Computed properties of K2PoI6 (I4/m)

This crystal was built from Rb2PoBr6 (I4/m; itself a constructed crystal) by replacing Br by I, then replacing Rb by K.

The geometry is from PBEsol (our DFT code, 600 eV cutoff) under symmetry constraints. Single-point runs followed with the hybrid HSE06 (VASP). Values from the machine-learned potential PET-MAD-S 1.6 follow a separate relaxation.

Computing times, on virtual CPUs of a shared AMD EPYC server
Method | k-points | One run
PBEsol (our DFT code) | 4×4×4 | 55 s on 1 CPU
r2SCAN (our DFT code) | 4×4×4 | 53 s on 1 CPU
MVS (VASP) | 4×4×4 | not given
HSE06 (VASP) | 2×2×2 | not given
PBEsol0 (our DFT code) | 2×2×2 | 50 s on 2 CPUs
PET-MAD-S 1.6 | n/a | under 1 s on 1 CPU
One run is the wall time to compute the 9-atom cell from scratch, at fixed geometry with those k-points, plus any analysis of its bands, orbitals and charges, which differs between methods.

Spin-orbit coupling is left out of the properties listed below, though the crystal holds I. The formation energy's elemental references include the I2 molecule. Spin-orbit coupling splits the 6p bands of Po by 2 eV or more, so the gaps, masses and densities of states of a method without it are rough.

The crystal is tetragonal (I4/m). Its primitive cell in extended XYZ format, in Å:
9
Lattice="-3.9387 3.9387 6.0566 3.9387 -3.9387 6.0566 3.9387 3.9387 -6.0566" pbc="T T T"
I 0 0 2.993
I 0 0 9.12
I 1.553 2.562 0
I 2.385 1.376 6.057
I 5.315 1.553 0
I -1.376 2.385 6.057
K 0 3.939 3.028
K 3.939 0 3.028
Po 0 0 0

Property | Method and value
Band gap (eV) | PBEsol gives 1.78, HSE06 gives 2.45
Formation energy (eV/atom) | PBEsol gives −0.996, PET-MAD-S 1.6 gives −1.088
Volume per atom (Å³) | PBEsol gives 41.76, PET-MAD-S 1.6 gives 43.95
Harmonic-mean electron mass (m_e) | PBEsol gives 0.556
Long-wavelength refractive index | PBEsol gives 2.40
Highest TO phonon at Γ (cm⁻¹) | PBEsol gives 141, PET-MAD-S 1.6 gives 144

In PBEsol the gap is indirect; the valence edge is mainly I p; the conduction edge is mainly Po p and I p. Local-orbital vdW-DF in the program SIESTA disagrees on the volume per atom, giving 48.16 Å³.

At 0 K, PBEsol finds a vibration that is very soft or unstable.